Relaxed structures from a DFT study of interstitial Ca in Si (Fd-3m)

They can include metastable forms, forms that only their symmetry keeps from distorting, and reference structures, such as a clean host or a free molecule. Many lattices were held, and may come from another functional. Learned potentials proposed many of the starting structures, and made any amorphous part.

A supercell with the defect (1 Ca and 216 Si atoms, charge +1, net moment 1 μB), relaxed in HSE06:
217
Lattice="16.3327 0 0 0 0 16.3327 0 -16.3327 0" pbc="T T T"
Si 6.119 -15.651 0.681
Si 0.712 -15.635 0.703
Si 3.409 -12.923 0.685
Si 8.817 -12.903 0.669
Si 14.311 -12.899 0.701
Si 0.688 -10.201 0.684
Si 6.119 -10.203 0.681
Si 11.569 -10.203 0.681
Si 3.411 -7.494 0.68
Si 8.84 -7.491 0.683
Si 14.293 -7.493 0.682
Si 0.713 -4.795 0.672
Si 6.118 -4.77 0.682
Si 11.555 -4.788 0.695
Si 8.813 -2.059 0.698
Si 3.41 -2.043 0.682
Si 11.451 -15.538 0.803
Si 14.41 -2.153 0.818
Si 4.763 -14.29 2.045
Si 2.045 -11.566 2.044
Si 7.471 -11.556 2.047
Si 4.765 -8.847 2.045
Si 10.206 -8.847 2.044
Si 15.656 -8.847 2.045
Si 2.061 -6.143 2.048
Si 7.484 -6.125 2.043
Si 12.933 -6.14 2.048
Si 4.763 -3.406 2.045
Si 10.205 -3.4 2.046
Si 15.657 -14.284 2.05
Si 10.116 -14.201 2.135
Si 12.928 -11.555 2.051
Si 15.745 -3.495 2.14
Si 2.062 -0.684 2.053
Si 7.471 -0.678 2.05
Si 12.947 -0.685 2.166
Si 3.41 -15.65 3.413
Si 8.816 -15.664 3.435
Si 14.319 -15.629 3.445
Si 0.687 -12.926 3.409
Si 6.122 -12.928 3.406
Si 11.581 -12.903 3.433
Si 3.405 -10.207 3.405
Si 8.845 -10.206 3.405
Si 14.294 -10.202 3.409
Si 0.683 -7.49 3.405
Si 6.125 -7.486 3.404
Si 11.567 -7.491 3.409
Si 3.408 -4.766 3.406
Si 8.845 -4.764 3.405
Si 14.281 -4.794 3.436
Si 11.552 -2.059 3.439
Si 0.713 -2.032 3.437
Si 6.118 -2.044 3.409
Si 2.044 -14.291 4.768
Si 7.469 -14.285 4.78
Si 12.931 -14.281 4.782
Si 4.763 -11.567 4.767
Si 10.203 -11.556 4.779
Si 15.653 -11.568 4.766
Si 2.044 -8.848 4.766
Si 7.484 -8.847 4.766
Si 12.932 -8.847 4.769
Si 4.765 -6.128 4.765
Si 10.207 -6.125 4.765
Si 15.659 -6.141 4.78
Si 2.06 -3.409 4.781
Si 7.484 -3.402 4.765
Si 12.933 -3.409 4.781
Si 4.764 -0.682 4.771
Si 10.2 -0.678 4.78
Si 15.665 -0.684 4.784
Si 0.692 -15.651 6.136
Si 6.118 -15.652 6.132
Si 11.569 -15.651 6.131
Si 3.404 -12.929 6.126
Si 8.844 -12.928 6.128
Si 14.295 -12.923 6.135
Si 0.683 -10.208 6.126
Si 6.125 -10.208 6.125
Si 11.569 -10.202 6.131
Si 3.404 -7.487 6.125
Si 8.845 -7.487 6.124
Si 14.291 -7.492 6.132
Si 0.683 -4.765 6.129
Si 6.125 -4.766 6.125
Si 11.567 -4.771 6.132
Si 3.409 -2.041 6.133
Si 8.841 -2.044 6.132
Si 14.294 -2.043 6.132
Si 4.763 -14.288 7.486
Si 10.205 -14.289 7.486
Si 15.657 -14.289 7.488
Si 2.044 -11.568 7.485
Si 7.483 -11.567 7.486
Si 12.931 -11.563 7.487
Si 4.765 -8.848 7.485
Si 10.205 -8.848 7.484
Si 15.656 -8.847 7.487
Si 2.043 -6.126 7.487
Si 7.484 -6.128 7.484
Si 12.929 -6.13 7.487
Si 4.763 -3.407 7.486
Si 10.205 -3.407 7.486
Si 15.655 -3.405 7.489
Si 2.048 -0.68 7.49
Si 7.479 -0.682 7.486
Si 12.931 -0.681 7.488
Si 3.41 -15.653 8.84
Si 8.837 -15.65 8.839
Si 14.292 -15.652 8.84
Si 0.683 -12.928 8.843
Si 6.124 -12.929 8.846
Si 11.565 -12.923 8.841
Si 3.404 -10.208 8.846
Si 8.845 -10.207 8.845
Si 14.291 -10.201 8.843
Si 0.683 -7.485 8.848
Si 6.124 -7.487 8.846
Si 11.57 -7.495 8.838
Si 3.402 -4.765 8.847
Si 8.843 -4.766 8.841
Si 14.293 -4.77 8.842
Si 0.687 -2.043 8.842
Si 6.116 -2.041 8.84
Si 11.567 -2.043 8.839
Si 2.058 -14.286 10.191
Si 7.482 -14.291 10.205
Si 12.931 -14.285 10.19
Si 4.764 -11.568 10.206
Si 10.206 -11.566 10.205
Si 15.659 -11.555 10.192
Si 2.043 -8.847 10.207
Si 7.484 -8.848 10.205
Si 12.929 -8.846 10.203
Si 4.763 -6.126 10.206
Si 10.201 -6.144 10.187
Si 15.652 -6.126 10.207
Si 2.043 -3.403 10.206
Si 7.468 -3.409 10.188
Si 12.927 -3.41 10.189
Si 4.761 -0.68 10.201
Si 10.197 -0.684 10.187
Si 15.659 -0.678 10.19
Si 0.711 -15.662 11.538
Si 11.548 -15.636 11.538
Si 14.28 -12.901 11.539
Si 11.577 -4.796 11.535
Si 14.308 -2.059 11.538
Si 8.813 -2.033 11.535
Si 6.114 -15.651 11.558
Si 3.406 -12.929 11.567
Si 8.842 -12.927 11.562
Si 0.681 -10.205 11.568
Si 6.124 -10.208 11.566
Si 11.567 -10.201 11.561
Si 3.401 -7.485 11.567
Si 8.844 -7.49 11.566
Si 14.293 -7.491 11.562
Si 0.684 -4.766 11.565
Si 6.121 -4.765 11.567
Si 3.407 -2.043 11.562
Si 15.741 -14.2 12.841
Si 10.109 -3.496 12.835
Si 12.932 -0.685 12.845
Si 4.762 -14.29 12.926
Si 10.201 -14.285 12.926
Si 2.057 -11.555 12.924
Si 7.484 -11.569 12.928
Si 12.932 -11.554 12.923
Si 4.762 -8.847 12.926
Si 10.205 -8.847 12.926
Si 15.654 -8.845 12.928
Si 2.043 -6.126 12.93
Si 7.469 -6.141 12.923
Si 12.927 -6.143 12.921
Si 4.761 -3.405 12.927
Si 15.654 -3.403 12.928
Si 2.059 -0.678 12.923
Si 7.466 -0.684 12.917
Si 14.405 -15.53 14.177
Si 11.433 -2.156 14.17
Si 3.409 -15.652 14.29
Si 8.807 -15.631 14.263
Si 0.71 -12.901 14.302
Si 6.117 -12.924 14.287
Si 11.55 -12.899 14.271
Si 3.407 -10.202 14.292
Si 8.841 -10.203 14.288
Si 14.293 -10.203 14.29
Si 0.687 -7.491 14.289
Si 6.117 -7.492 14.291
Si 11.568 -7.493 14.289
Si 3.408 -4.769 14.289
Si 8.814 -4.794 14.301
Si 14.311 -4.795 14.27
Si 0.711 -2.059 14.274
Si 6.118 -2.043 14.288
Si 12.938 -14.184 15.644
Si 10.202 -6.14 15.649
Si 12.939 -3.487 15.641
Si 7.47 -3.409 15.649
Si 10.089 -0.686 15.634
Si 15.739 -0.684 15.649
Si 2.059 -14.285 15.652
Si 7.469 -14.283 15.652
Si 4.763 -11.564 15.651
Si 10.2 -11.555 15.654
Si 15.659 -11.554 15.651
Si 2.046 -8.846 15.653
Si 7.481 -8.847 15.651
Si 12.931 -8.846 15.651
Si 4.762 -6.129 15.653
Si 15.66 -6.142 15.655
Si 2.06 -3.41 15.655
Si 4.762 -0.681 15.651
Ca 12.919 -0.682 15.665
